Relaxed structures from a DFT study of interstitial Li at the threading screw (c-type) dislocation in GaN (P63mc)

They can include metastable forms and reference structures, such as a clean host or a free molecule. Learned potentials proposed many of the starting structures, and made any amorphous part.

The defect in the dipole's cell (Ga336LiN336, charge +1), relaxed in r2SCAN:
673
Lattice="17.5781 -19.2567 2.5678 20.6375 19.2567 -2.5087 0 0 10.3674" pbc="T T T"
N 15.379 13.303 -1.408
N 16.966 10.535 -1.348
N 23.314 10.562 -1.303
N 24.895 13.328 -1.291
N 20.139 10.552 -1.248
N 18.545 13.315 -1.198
N 21.721 13.324 -1.164
N 20.114 16.085 -0.952
N 23.29 16.093 -0.992
Ga 13.75 8.696 -0.927
Ga 26.52 8.73 -0.88
Ga 15.345 11.452 -0.813
Ga 15.343 5.949 -0.665
Ga 24.918 5.989 -0.67
Ga 16.94 8.702 -0.691
Ga 23.327 8.729 -0.665
Ga 24.924 11.477 -0.73
Ga 20.133 8.718 -0.601
Ga 18.535 11.459 -0.627
Ga 21.729 11.47 -0.6
Ga 16.932 14.209 -0.586
Ga 18.538 5.964 -0.513
Ga 21.728 5.979 -0.512
Ga 20.126 14.212 -0.466
Ga 23.32 14.222 -0.511
N 4.25 3.24 -0.251
Ga 16.949 3.214 -0.331
Ga 20.137 3.227 -0.279
Ga 23.319 3.245 -0.343
Ga 18.517 16.955 -0.247
Ga 21.704 16.963 -0.226
Ga 12.194 0.463 0.017
Ga 15.379 0.468 -0.011
Ga 18.558 0.472 0.002
Ga 21.72 0.484 0.013
Ga 24.847 0.514 -0.011
N 32.889 3.309 0.039
N 7.496 3.228 0.056
N 9.261 0.388 0.232
Ga 2.639 2.286 0.234
Ga 23.369 -2.27 0.377
Ga 5.83 2.285 0.352
Ga 34.487 2.255 0.413
N 28.243 -3.17 0.469
Ga 13.821 -2.281 0.48
Li 30.035 0.781 0.536
N 9.054 5.948 0.496
N 31.24 5.967 0.516
Ga 26.544 -2.267 0.609
N 29.597 3.201 0.691
N 10.621 8.702 0.686
Ga 24.97 -5.032 0.775
N 8.945 -3.145 0.776
N 10.739 3.212 0.803
N 29.656 8.733 0.751
N 7.429 -5.926 0.922
Ga 12.241 -5.018 0.91
Ga 10.631 -2.241 0.937
Ga 9.051 2.383 0.869
Ga 7.396 5.029 0.869
Ga 32.951 5.144 0.896
N 28.044 5.978 0.942
Ga 31.39 2.818 0.993
N 12.222 5.943 0.964
N 13.793 8.696 1.029
Ga 10.65 -7.765 1.149
Ga 26.566 -7.792 1.071
N 31.372 -3.157 1.119
Ga 8.987 7.775 1.143
N 26.481 8.736 1.075
N 15.39 11.442 1.14
Ga 28.147 -5.013 1.171
N 24.898 11.498 1.225
N 5.811 -3.164 1.315
N 26.486 3.184 1.349
N 15.371 5.92 1.292
N 24.897 5.958 1.286
N 16.963 8.688 1.263
N 23.312 8.722 1.289
N 18.553 11.464 1.326
Ga 29.739 -7.794 1.432
Ga 9.061 -4.981 1.365
N 13.798 3.136 1.433
Ga 10.584 5.022 1.385
Ga 29.673 5.086 1.353
N 18.55 5.934 1.442
N 21.727 5.949 1.443
N 20.137 8.707 1.352
N 21.725 11.481 1.353
N 16.976 14.225 1.367
N 23.307 14.253 1.443
Ga 7.476 -7.767 1.504
N 34.515 -3.163 1.505
Ga 29.734 -2.216 1.523
Ga 12.164 7.784 1.528
N 20.137 14.237 1.487
N 16.969 3.166 1.626
N 23.325 3.186 1.614
Ga 28.107 7.823 1.561
Ga 13.757 10.533 1.634
Ga 31.326 -5.036 1.659
N 7.16 -0.372 1.661
N 28.228 0.374 1.682
N 20.149 3.18 1.677
Ga 26.519 10.574 1.721
N 18.55 16.997 1.706
N 21.713 17.002 1.728
Ga 5.874 -5.03 1.785
N 4.163 -0.391 1.805
Ga 26.512 5.066 1.835
Ga 15.346 7.781 1.831
Ga 15.369 13.255 1.824
Ga 7.395 -2.252 1.888
N 1.022 -0.409 1.854
N 36.067 -0.407 1.92
N 32.871 -0.344 1.854
N 15.409 0.395 1.945
Ga 28.066 2.293 1.905
Ga 13.75 5.026 1.862
Ga 24.924 7.817 1.854
Ga 16.95 10.526 1.882
Ga 23.331 10.562 1.927
Ga 24.927 13.321 1.937
N 29.553 -0.25 2.027
N 12.247 0.289 1.972
N 18.582 0.42 1.958
N 21.765 0.427 1.969
N 24.963 0.418 1.951
Ga 12.227 2.219 2.049
Ga 18.542 7.791 1.991
Ga 21.734 7.807 2
Ga 20.138 10.547 1.982
Ga 18.543 13.285 2.03
Ga 32.901 -2.283 2.13
Ga 16.946 5.042 2.092
Ga 23.327 5.063 2.088
Ga 21.733 13.302 2.065
Ga 4.248 -2.28 2.187
N 2.622 2.35 2.19
Ga 20.139 5.053 2.16
Ga 23.322 16.057 2.235
N 15.406 -16.026 2.328
N 18.614 -16.022 2.257
N 17.013 -2.335 2.276
N 20.204 -2.325 2.258
N 23.406 -2.324 2.335
Ga 8.803 0.343 2.307
Ga 15.377 2.288 2.313
Ga 24.918 2.316 2.289
N 5.806 2.379 2.301
Ga 20.13 16.04 2.276
N 13.833 -2.36 2.432
Ga 18.557 2.301 2.394
Ga 21.74 2.31 2.395
N 34.45 2.354 2.375
N 17.015 -13.284 2.513
N 20.218 -13.284 2.512
N 18.614 -5.068 2.483
N 21.81 -5.064 2.528
N 18.615 -10.545 2.609
N 17.017 -7.804 2.632
N 20.215 -7.806 2.615
N 15.418 -5.077 2.585
N 26.635 -2.348 2.583
Ga 2.603 0.46 2.59
Ga 5.717 0.473 2.583
N 23.428 -13.291 2.688
N 13.84 -13.241 2.668
N 15.421 -10.532 2.692
N 21.818 -10.547 2.682
N 23.413 -7.805 2.749
N 25.005 -5.058 2.73
Ga 16.999 -0.452 2.697
Ga 20.171 -0.445 2.7
Ga 23.35 -0.437 2.727
Ga 34.499 0.443 2.695
Ga 37.662 0.451 2.672
Ga 31.455 0.609 2.746
Ga 17.029 -16.978 2.811
N 13.814 -7.811 2.802
Ga 13.841 -0.458 2.75
Ga 26.533 -0.449 2.751
N 8.966 2.269 2.825
N 31.272 2.507 2.827
N 7.424 5.059 2.822
N 32.874 5.108 2.848
N 25.018 -10.554 2.91
N 12.205 -10.532 2.927
N 12.23 -5.089 2.862
N 10.676 -2.421 2.897
N 26.602 -7.804 3.026
Ga 18.611 -3.199 2.975
Ga 21.793 -3.193 3.009
Ga 4.207 3.211 2.976
Ga 15.445 -14.22 3.145
Ga 18.62 -14.221 3.066
Ga 21.799 -14.222 3.147
N 10.609 -7.769 3.106
N 28.2 -5.067 3.128
Ga 15.44 -3.207 3.066
Ga 10.714 -0.534 3.104
N 9.033 7.764 3.1
Ga 17.028 -11.463 3.245
Ga 20.208 -11.465 3.241
Ga 17.028 -5.953 3.204
Ga 20.206 -5.952 3.179
Ga 24.985 -3.18 3.179
Ga 15.44 -8.701 3.349
Ga 18.617 -8.708 3.258
Ga 21.797 -8.71 3.32
Ga 23.385 -5.949 3.304
N 9.008 -4.99 3.326
Ga 7.38 3.178 3.268
Ga 32.973 3.257 3.348
N 10.629 4.969 3.346
N 29.632 5.056 3.305
Ga 23.387 -11.471 3.399
Ga 13.855 -11.424 3.406
N 29.786 -7.8 3.388
Ga 13.853 -5.967 3.387
Ga 12.3 -3.237 3.364
Ga 24.974 -8.717 3.53
N 7.432 -7.753 3.461
N 29.922 -2.465 3.465
N 12.206 7.75 3.486
N 28.068 7.804 3.517
Ga 12.241 -8.691 3.58
Ga 26.554 -5.96 3.592
N 31.415 -5.083 3.609
N 13.792 10.525 3.589
Ga 10.654 -11.442 3.705
Ga 10.654 -5.927 3.73
N 5.843 -4.98 3.743
Ga 28.188 -3.243 3.688
Ga 8.981 5.922 3.721
Ga 31.297 5.967 3.737
N 26.487 10.568 3.677
N 7.427 -2.171 3.846
N 27.965 2.269 3.833
N 13.797 4.985 3.819
N 26.464 5.046 3.789
N 15.378 7.762 3.786
N 24.896 7.804 3.808
N 16.968 10.533 3.835
N 15.381 13.296 3.776
Ga 9.063 -8.685 3.911
Ga 28.151 -8.718 3.858
N 18.554 7.779 3.944
Ga 10.573 8.694 3.914
N 20.141 10.55 3.935
N 23.313 10.563 3.881
N 24.895 13.33 3.892
Ga 29.751 -5.973 4.016
Ga 9.078 -3.162 3.98
N 12.242 2.176 3.994
Ga 10.565 3.136 3.995
Ga 29.608 3.256 3.961
N 16.967 5.011 4.046
N 23.305 5.04 4.04
N 21.726 7.794 3.953
Ga 29.702 8.731 3.98
N 18.55 13.308 3.984
N 21.722 13.323 4.019
Ga 7.477 -5.926 4.149
N 32.993 -2.26 4.075
N 4.253 -2.233 4.143
Ga 29.738 -0.678 4.099
N 20.139 5.027 4.113
N 24.87 2.284 4.238
Ga 12.154 5.929 4.192
Ga 28.097 5.992 4.188
N 20.117 16.083 4.232
N 23.291 16.093 4.192
N 15.381 2.247 4.267
N 18.556 2.265 4.348
N 21.724 2.276 4.348
Ga 13.75 8.695 4.257
Ga 26.516 8.737 4.306
Ga 31.397 -3.305 4.367
Ga 15.346 11.447 4.371
Ga 5.895 -3.174 4.54
N 2.644 0.501 4.543
N 5.847 0.535 4.515
Ga 15.343 5.948 4.519
Ga 24.913 5.993 4.516
Ga 16.94 8.701 4.493
Ga 23.325 8.73 4.519
Ga 24.922 11.48 4.454
N 34.505 0.489 4.646
N 37.675 0.492 4.625
Ga 26.487 3.261 4.59
Ga 20.133 8.717 4.583
Ga 18.536 11.455 4.557
Ga 21.729 11.47 4.584
Ga 16.938 14.198 4.596
Ga 34.528 -3.235 4.728
N 13.773 -0.508 4.706
N 16.973 -0.49 4.651
N 20.151 -0.483 4.653
N 23.303 -0.481 4.678
N 26.384 -0.486 4.702
N 31.324 0.414 4.66
Ga 13.741 3.199 4.656
Ga 18.538 5.963 4.671
Ga 21.727 5.98 4.673
Ga 20.127 14.21 4.718
Ga 23.32 14.222 4.673
N 17.012 -16.917 4.768
Ga 23.313 3.246 4.844
N 18.595 -3.225 4.93
Ga 7.505 -0.403 4.9
Ga 27.994 0.496 4.911
N 4.25 3.239 4.933
Ga 16.949 3.213 4.853
Ga 20.136 3.226 4.905
Ga 18.519 16.95 4.937
N 18.609 -14.175 5.02
N 15.389 -3.23 5.022
N 21.798 -3.225 4.965
Ga 4.259 -0.45 5.039
Ga 21.705 16.963 4.957
N 15.413 -14.175 5.1
N 21.804 -14.168 5.1
N 20.209 -5.964 5.133
N 25.003 -3.227 5.137
Ga 1.061 -0.464 5.084
Ga 32.917 -0.52 5.074
Ga 36.095 -0.48 5.149
N 10.462 -0.405 5.085
N 17.01 -11.438 5.199
N 20.21 -11.438 5.194
N 18.61 -8.701 5.211
N 17.004 -5.962 5.158
Ga 12.194 0.463 5.201
Ga 15.379 0.468 5.173
Ga 18.56 0.472 5.186
Ga 21.725 0.483 5.196
Ga 24.862 0.512 5.172
N 7.496 3.228 5.239
N 15.408 -8.695 5.302
N 21.813 -8.707 5.273
N 13.794 -5.958 5.343
N 23.413 -5.969 5.26
N 12.164 -3.204 5.327
N 32.846 3.226 5.273
N 23.411 -11.452 5.352
N 13.815 -11.423 5.36
N 9.261 0.388 5.416
Ga 2.639 2.286 5.418
Ga 18.613 -16.049 5.485
N 12.2 -8.695 5.536
N 25.013 -8.723 5.486
Ga 17.003 -2.282 5.505
Ga 20.188 -2.279 5.486
Ga 5.83 2.285 5.536
Ga 15.441 -16.055 5.551
N 26.612 -5.968 5.55
N 28.233 -3.195 5.64
Ga 23.37 -2.269 5.561
Ga 34.494 2.25 5.612
Ga 17.027 -13.295 5.743
Ga 20.202 -13.295 5.742
N 10.612 -11.454 5.66
N 10.589 -5.931 5.69
Ga 18.609 -5.032 5.713
Ga 13.821 -2.28 5.664
N 9.053 5.946 5.68
N 31.238 5.964 5.692
Ga 18.615 -10.54 5.84
N 28.198 -8.731 5.815
Ga 20.205 -7.787 5.845
Ga 15.425 -5.033 5.815
Ga 21.793 -5.032 5.758
Ga 26.548 -2.266 5.781
Ga 13.867 -13.267 5.916
Ga 23.381 -13.304 5.915
Ga 15.439 -10.529 5.927
Ga 21.796 -10.545 5.911
N 9.02 -8.695 5.867
Ga 17.024 -7.783 5.864
Ga 31.278 2.252 5.879
N 29.601 3.205 5.888
N 10.62 8.697 5.87
N 29.66 8.73 5.936
Ga 13.835 -7.781 6.032
Ga 23.388 -7.793 5.978
N 29.792 -5.959 5.973
Ga 24.971 -5.032 5.958
N 8.945 -3.144 5.96
N 10.739 3.211 5.986
Ga 24.979 -10.56 6.138
N 7.429 -5.923 6.106
Ga 12.242 -5.017 6.094
Ga 10.631 -2.24 6.121
Ga 9.051 2.383 6.052
Ga 7.396 5.028 6.053
Ga 32.891 5.043 6.08
N 12.222 5.941 6.148
N 28.074 5.96 6.142
Ga 12.245 -10.529 6.155
N 13.793 8.693 6.213
Ga 10.65 -7.762 6.333
Ga 26.564 -7.796 6.253
N 31.387 -3.174 6.295
Ga 8.986 7.773 6.326
N 26.488 8.729 6.261
N 15.391 11.435 6.324
Ga 28.14 -5.029 6.352
N 16.965 8.685 6.447
N 24.9 11.495 6.409
Ga 9.061 -4.98 6.549
N 5.812 -3.163 6.499
N 26.497 3.168 6.543
Ga 29.721 5.028 6.541
N 15.371 5.918 6.476
N 24.906 5.953 6.47
N 20.14 8.704 6.536
N 23.315 8.72 6.473
N 18.556 11.458 6.51
N 21.726 11.479 6.537
N 16.983 14.209 6.549
Ga 29.74 -7.798 6.616
N 13.798 3.135 6.617
Ga 10.583 5.021 6.569
N 18.551 5.932 6.626
N 21.73 5.947 6.627
N 23.309 14.252 6.627
Ga 7.476 -7.765 6.688
N 34.528 -3.181 6.682
Ga 29.71 -2.265 6.661
Ga 12.164 7.782 6.711
Ga 28.116 7.809 6.744
N 20.138 14.236 6.671
Ga 31.328 -5.044 6.847
N 7.16 -0.371 6.845
N 16.969 3.165 6.81
N 23.329 3.183 6.801
Ga 13.757 10.529 6.818
N 28.217 0.349 6.875
N 20.15 3.18 6.861
Ga 26.522 10.569 6.905
N 18.545 16.992 6.891
N 21.712 17.002 6.912
Ga 5.874 -5.028 6.969
N 1.024 -0.41 7.039
N 4.163 -0.391 6.989
N 32.906 -0.397 7.023
Ga 28.124 2.283 7.045
Ga 13.75 5.025 7.045
Ga 26.526 5.055 7.013
Ga 15.346 7.779 7.015
Ga 24.929 7.812 7.038
Ga 15.37 13.248 7.006
Ga 7.395 -2.251 7.072
N 36.071 -0.413 7.108
N 15.409 0.395 7.128
N 18.582 0.419 7.141
N 24.953 0.413 7.132
Ga 16.951 10.523 7.066
Ga 23.333 10.56 7.11
Ga 24.928 13.32 7.12
N 29.508 -0.321 7.176
N 12.247 0.289 7.156
N 21.763 0.426 7.152
Ga 12.228 2.218 7.233
Ga 18.543 7.789 7.175
Ga 21.737 7.805 7.184
Ga 20.141 10.544 7.167
Ga 18.547 13.277 7.215
Ga 21.734 13.301 7.249
Ga 32.913 -2.317 7.315
Ga 16.947 5.041 7.276
Ga 20.141 5.052 7.344
Ga 23.333 5.061 7.271
N 18.615 -16.022 7.44
Ga 4.248 -2.279 7.371
N 20.202 -2.326 7.441
N 2.623 2.35 7.374
Ga 23.322 16.057 7.419
N 15.406 -16.026 7.508
N 17.012 -2.336 7.46
N 23.401 -2.326 7.52
Ga 8.803 0.344 7.491
Ga 15.377 2.288 7.497
Ga 24.928 2.311 7.471
N 5.807 2.379 7.485
Ga 20.128 16.039 7.459
N 13.833 -2.361 7.616
Ga 18.557 2.3 7.578
Ga 21.742 2.309 7.579
N 34.46 2.335 7.567
N 17.008 -13.286 7.697
N 20.215 -13.285 7.696
N 18.611 -5.07 7.667
N 21.806 -5.066 7.712
N 18.612 -10.547 7.793
N 17.013 -7.809 7.817
N 20.212 -7.808 7.798
N 15.417 -5.079 7.769
N 26.626 -2.366 7.758
Ga 2.603 0.461 7.774
Ga 5.717 0.474 7.767
Ga 31.372 0.466 7.829
N 13.805 -13.28 7.867
N 23.426 -13.293 7.872
N 15.411 -10.545 7.879
N 21.816 -10.549 7.865
N 23.41 -7.808 7.933
N 24.999 -5.064 7.913
Ga 13.841 -0.458 7.934
Ga 16.998 -0.452 7.881
Ga 26.528 -0.461 7.9
Ga 20.17 -0.446 7.883
Ga 23.347 -0.439 7.91
Ga 34.488 0.427 7.881
Ga 37.661 0.45 7.855
N 31.259 2.371 7.881
Ga 17.03 -16.976 7.996
N 13.813 -7.813 7.985
N 12.23 -5.09 8.046
N 8.966 2.27 8.009
N 7.424 5.059 8.006
N 32.861 5.078 8.03
N 25.015 -10.559 8.093
N 12.203 -10.535 8.111
N 10.676 -2.422 8.081
N 26.595 -7.817 8.209
Ga 15.439 -3.208 8.25
Ga 18.609 -3.2 8.159
Ga 21.79 -3.195 8.193
Ga 4.207 3.212 8.16
Ga 15.433 -14.224 8.33
Ga 18.616 -14.221 8.25
Ga 21.797 -14.223 8.331
N 10.61 -7.77 8.29
N 28.179 -5.105 8.309
Ga 10.714 -0.535 8.288
N 9.033 7.765 8.284
Ga 17.024 -11.466 8.43
Ga 20.205 -11.466 8.425
Ga 18.615 -8.71 8.442
Ga 17.026 -5.956 8.388
Ga 20.203 -5.953 8.363
Ga 24.978 -3.185 8.362
Ga 32.89 3.193 8.426
Ga 15.434 -8.71 8.532
Ga 21.795 -8.711 8.503
Ga 23.38 -5.953 8.487
N 9.009 -4.991 8.51
Ga 12.299 -3.238 8.548
Ga 7.38 3.179 8.452
N 10.629 4.97 8.53
N 29.653 5.006 8.503
Ga 13.839 -11.453 8.589
Ga 23.385 -11.473 8.583
N 7.434 -7.755 8.645
N 29.785 -7.809 8.572
Ga 13.852 -5.969 8.571
N 29.877 -2.586 8.585
Ga 24.969 -8.724 8.715
N 12.206 7.751 8.669
N 28.074 7.789 8.7
Ga 12.241 -8.696 8.764
Ga 26.538 -5.979 8.779
N 31.414 -5.1 8.797
N 13.791 10.528 8.774
Ga 10.655 -11.458 8.887
Ga 10.654 -5.929 8.914
N 5.844 -4.981 8.927
Ga 28.148 -3.289 8.869
Ga 8.981 5.923 8.904
Ga 31.3 5.948 8.914
N 26.489 10.562 8.86
Ga 28.149 -8.723 9.041
N 7.426 -2.171 9.03
N 27.987 2.251 9.008
N 13.797 4.985 9.003
N 26.467 5.038 8.967
N 15.378 7.763 8.97
N 24.898 7.801 8.992
Ga 9.064 -8.689 9.095
Ga 29.635 -0.813 9.149
Ga 29.696 3.161 9.077
N 18.554 7.78 9.128
N 21.726 7.795 9.137
Ga 10.573 8.695 9.098
Ga 29.747 -5.983 9.198
Ga 9.078 -3.163 9.164
N 12.242 2.176 9.178
Ga 10.565 3.137 9.179
N 16.967 5.012 9.23
N 23.307 5.039 9.224
Ga 29.703 8.724 9.16
Ga 7.477 -5.927 9.333
N 32.999 -2.315 9.256
N 4.253 -2.233 9.326
N 20.14 5.028 9.297
Ga 28.109 5.967 9.35
N 24.879 2.282 9.422
Ga 12.154 5.93 9.375
Ga 31.378 -3.313 9.546
N 15.382 2.247 9.45
N 18.557 2.266 9.531
N 21.726 2.276 9.532
Ga 5.895 -3.175 9.724
N 31.252 0.134 9.681
N 2.641 0.501 9.727
N 5.846 0.535 9.699
N 16.972 -0.49 9.835
N 20.148 -0.483 9.837
N 34.47 0.48 9.838
N 37.665 0.491 9.81
Ga 13.741 3.199 9.839
Ga 26.508 3.254 9.757
Ga 34.53 -3.254 9.913
N 13.773 -0.508 9.89
N 23.294 -0.482 9.862
N 26.343 -0.512 9.872
N 17.012 -16.918 9.952
Ga 27.923 0.464 10.03
N 18.595 -3.226 10.114
N 21.797 -3.226 10.149
Ga 7.505 -0.403 10.084
N 18.609 -14.175 10.204
N 15.389 -3.231 10.206
Ga 4.257 -0.45 10.223
Ga 32.877 -0.546 10.231
N 15.414 -14.182 10.284
N 21.804 -14.168 10.284
N 17.004 -5.964 10.342
N 20.208 -5.965 10.317
N 25.003 -3.231 10.323
Ga 1.055 -0.464 10.266
Ga 36.079 -0.481 10.329
N 10.461 -0.406 10.269
N 17.009 -11.44 10.383
N 20.21 -11.439 10.378
N 18.61 -8.702 10.395
N 23.412 -5.97 10.444
N 23.412 -11.451 10.537
N 13.81 -11.434 10.541
N 15.406 -8.699 10.485
N 21.813 -8.707 10.457
N 13.794 -5.96 10.527
N 12.164 -3.205 10.511
Ga 15.435 -16.06 10.737
Ga 18.611 -16.05 10.668
N 12.199 -8.7 10.721
N 25.014 -8.722 10.671
N 26.614 -5.963 10.739
Ga 17.002 -2.282 10.689
Ga 20.187 -2.279 10.669
N 10.612 -11.467 10.846
Ga 17.025 -13.298 10.926
Ga 20.202 -13.295 10.926
N 10.589 -5.934 10.873
Ga 18.609 -5.033 10.897
Ga 21.792 -5.033 10.942
Ga 18.614 -10.541 11.023
N 28.198 -8.73 10.999
Ga 17.022 -7.785 11.047
Ga 20.205 -7.787 11.029
Ga 15.424 -5.034 10.999
Ga 13.853 -13.288 11.078
Ga 23.381 -13.304 11.099
Ga 15.434 -10.535 11.106
Ga 21.796 -10.545 11.095
N 9.021 -8.7 11.051
Ga 13.834 -7.784 11.215
Ga 23.388 -7.793 11.162
N 29.791 -5.955 11.156
Ga 24.98 -10.558 11.322
Ga 12.244 -10.537 11.336
